Relaxed point defects in SrBi2O2F4 (I4/mmm)

Each is one defect in a periodic cell, named by the atoms that it adds and removes. Nearby atoms may have rearranged, and its site needn't be the most stable one. Unless it was free, the lattice is the bulk crystal's, which may come from another functional.

One interstitial H atom (Bi18F36HO18Sr9, charge +1), loosely relaxed in r2SCAN+rVV10:
82
Lattice="11.9741 0 0 0 11.9741 0 5.9871 5.9871 8.6369" pbc="T T T"
Sr 0.017 4.018 0.012
Sr 3.973 4.018 0.013
Sr 3.982 7.992 0.023
Sr 11.987 7.991 0.023
Sr 0.017 11.967 0.012
Sr 3.973 11.968 0.013
F 3.948 2.005 1.445
F 7.983 2.004 1.421
F 12.018 2.003 1.444
F 9.976 4.005 1.449
F 7.985 5.967 1.429
F 7.984 10.014 1.429
F 9.974 11.969 1.45
F 5.989 4.003 1.452
F 1.995 4.077 1.528
F 3.973 5.986 1.485
F 11.996 5.985 1.486
F 5.991 7.989 1.463
F 9.976 7.986 1.46
F 3.977 9.998 1.483
F 11.99 9.998 1.482
F 1.996 11.904 1.524
F 5.99 11.97 1.452
F 1.997 7.99 1.566
Bi 6.003 5.944 3.032
Bi 9.96 5.946 3.032
Bi 6.002 10.041 3.031
Bi 9.961 10.039 3.032
Bi 13.968 5.938 3.105
Bi 13.969 10.049 3.108
Bi 5.989 13.98 3.075
Bi 9.973 13.98 3.076
Bi 13.968 13.98 3.105
O 5.988 3.979 4.304
O 9.974 3.98 4.302
O 13.967 4.012 4.316
O 4.048 6.011 4.315
O 7.983 5.971 4.305
O 11.921 6.013 4.313
O 6.065 7.989 4.271
O 9.897 7.988 4.269
O 4.044 9.977 4.311
O 7.983 10.015 4.304
O 11.923 9.977 4.31
O 5.988 12 4.302
O 9.972 11.999 4.299
O 13.967 11.971 4.313
O 3.986 13.982 4.323
O 7.983 13.981 4.292
O 11.98 13.982 4.322
O 13.969 7.995 4.483
Bi 7.983 3.994 5.548
Bi 7.984 7.993 5.506
H 13.961 7.991 5.474
Bi 7.983 11.987 5.546
Bi 4.015 3.995 5.56
Bi 11.95 3.994 5.559
Bi 4.277 7.991 5.552
Bi 11.684 7.99 5.551
Bi 4.016 11.981 5.56
Bi 11.949 11.981 5.559
F 13.963 8 7.034
F 13.968 11.975 7.141
F 13.968 15.986 7.146
F 7.983 5.994 7.17
F 11.928 6.031 7.165
F 16.01 6.031 7.166
F 6.021 7.994 7.161
F 9.944 7.994 7.16
F 7.983 9.995 7.172
F 11.926 9.972 7.166
F 16.011 9.968 7.165
F 5.981 11.989 7.161
F 9.983 11.99 7.161
F 7.984 13.983 7.186
F 11.961 13.98 7.158
F 15.982 13.979 7.159
F 5.981 15.971 7.162
F 9.984 15.972 7.163
Sr 13.969 6.017 8.58
Sr 13.969 9.969 8.579
Sr 13.97 13.978 8.618

One interstitial H atom (Bi18F36HO18Sr9, charge -1), loosely relaxed in r2SCAN+rVV10:
82
Lattice="11.9741 0 0 0 11.9741 0 5.9871 5.9871 8.6369" pbc="T T T"
Sr 7.98 3.993 0.003
Sr 3.992 7.979 0.003
Sr 7.983 7.983 0.047
Sr 11.974 7.98 0.003
Sr 7.98 11.975 0.003
F 3.99 1.994 1.443
F 11.975 1.995 1.444
F 1.995 3.986 1.442
F 1.996 11.973 1.446
F 7.981 1.994 1.462
F 5.972 4.008 1.466
F 9.989 4.01 1.468
F 4.013 5.97 1.466
F 7.983 5.951 1.452
F 11.955 5.971 1.467
F 1.995 7.974 1.462
F 5.951 7.979 1.451
F 10.014 7.977 1.452
F 4.012 9.988 1.466
F 7.983 10.015 1.452
F 11.958 9.988 1.466
F 5.973 11.952 1.467
F 9.99 11.952 1.467
Bi 5.972 5.975 3.067
Bi 9.992 5.977 3.07
Bi 13.969 5.98 3.084
Bi 5.973 9.989 3.066
Bi 9.99 9.988 3.068
Bi 13.969 9.982 3.085
Bi 5.98 13.97 3.085
Bi 9.983 13.97 3.085
Bi 13.968 13.971 3.07
H 7.974 7.985 3.286
O 5.953 3.967 4.327
O 10.009 3.967 4.326
O 13.969 3.974 4.309
O 7.982 5.805 4.312
O 3.969 5.955 4.329
O 11.998 5.954 4.326
O 5.805 7.98 4.311
O 10.157 7.981 4.31
O 13.968 7.979 4.278
O 3.97 10.011 4.327
O 11.998 10.012 4.324
O 7.984 10.161 4.309
O 5.953 11.994 4.326
O 10.009 11.994 4.324
O 13.969 11.987 4.305
O 3.976 13.97 4.308
O 7.983 13.971 4.276
O 11.989 13.97 4.307
Bi 7.986 7.981 5.181
Bi 3.983 3.982 5.559
Bi 7.983 3.976 5.58
Bi 11.983 3.981 5.557
Bi 3.976 7.982 5.58
Bi 11.985 7.982 5.576
Bi 3.984 11.979 5.559
Bi 7.983 11.989 5.579
Bi 11.982 11.98 5.554
F 7.98 5.896 7.156
F 11.985 5.967 7.172
F 15.951 5.965 7.175
F 5.894 7.98 7.155
F 10.065 7.98 7.155
F 13.968 7.986 7.233
F 11.984 10.003 7.171
F 15.952 10.007 7.176
F 7.979 10.069 7.154
F 5.962 11.986 7.172
F 10.002 11.985 7.17
F 13.967 11.985 7.19
F 7.983 13.97 7.233
F 11.985 13.971 7.189
F 15.955 13.971 7.193
F 5.963 15.952 7.174
F 10.004 15.953 7.174
F 13.967 15.956 7.192
Sr 5.999 5.999 8.602
Sr 9.963 5.999 8.599
Sr 5.999 9.963 8.599
Sr 9.962 9.963 8.596

One interstitial H atom (Bi18F36HO18Sr9, atomic moments summing to 0.6 μB), loosely relaxed in r2SCAN+rVV10:
82
Lattice="11.9741 0 0 0 11.9741 0 5.9871 5.9871 8.6369" pbc="T T T"
F 3.994 1.994 1.459
F 7.98 1.993 1.458
F 11.973 1.994 1.46
F 1.995 3.99 1.459
F 5.986 3.996 1.468
F 9.978 3.996 1.466
F 4.001 5.984 1.469
F 7.983 5.97 1.457
F 11.967 5.984 1.469
F 1.995 7.976 1.457
F 5.971 7.978 1.457
F 9.992 7.977 1.456
F 4.002 9.976 1.466
F 7.982 9.991 1.455
F 11.967 9.976 1.466
F 1.995 11.969 1.46
F 5.985 11.962 1.468
F 9.977 11.963 1.466
H 7.981 7.981 2.932
Bi 5.978 5.979 3.085
Bi 9.985 5.978 3.083
Bi 13.968 5.987 3.075
Bi 5.977 9.987 3.084
Bi 9.985 9.987 3.083
Bi 13.969 9.977 3.074
Bi 5.985 13.97 3.075
Bi 9.975 13.971 3.074
Bi 13.97 13.971 3.068
O 5.981 3.983 4.319
O 9.98 3.983 4.317
O 13.968 3.986 4.314
O 3.986 5.984 4.319
O 7.984 5.968 4.335
O 11.981 5.984 4.317
O 5.965 7.98 4.335
O 9.997 7.98 4.333
O 13.969 7.98 4.31
O 3.986 9.983 4.316
O 7.984 9.999 4.333
O 11.981 9.983 4.314
O 5.981 11.978 4.317
O 9.98 11.978 4.314
O 13.968 11.974 4.31
O 3.989 13.971 4.313
O 7.983 13.971 4.31
O 11.977 13.971 4.311
Bi 3.989 3.987 5.557
Bi 7.984 3.986 5.559
Bi 11.975 3.988 5.556
Bi 3.987 7.983 5.559
Bi 7.983 7.982 5.568
Bi 11.979 7.981 5.557
Bi 3.99 11.973 5.555
Bi 7.983 11.977 5.556
Bi 11.976 11.973 5.553
F 7.982 5.99 7.171
F 11.973 5.992 7.167
F 15.965 5.991 7.169
F 5.986 7.983 7.171
F 9.977 7.983 7.17
F 13.967 7.982 7.171
F 7.982 9.982 7.17
F 11.973 9.979 7.167
F 15.966 9.981 7.169
F 5.987 11.974 7.167
F 9.975 11.973 7.166
F 13.967 11.974 7.165
F 7.981 13.97 7.17
F 11.974 13.971 7.165
F 15.964 13.97 7.167
F 5.987 15.966 7.169
F 9.975 15.966 7.169
F 13.966 15.965 7.167
Sr 5.986 5.985 8.636
Sr 9.98 5.985 8.635
Sr 13.967 5.987 8.632
Sr 5.985 9.98 8.635
Sr 9.98 9.979 8.634
Sr 13.968 9.977 8.631
Sr 5.987 13.967 8.633
Sr 9.977 13.968 8.631
Sr 13.967 13.967 8.636
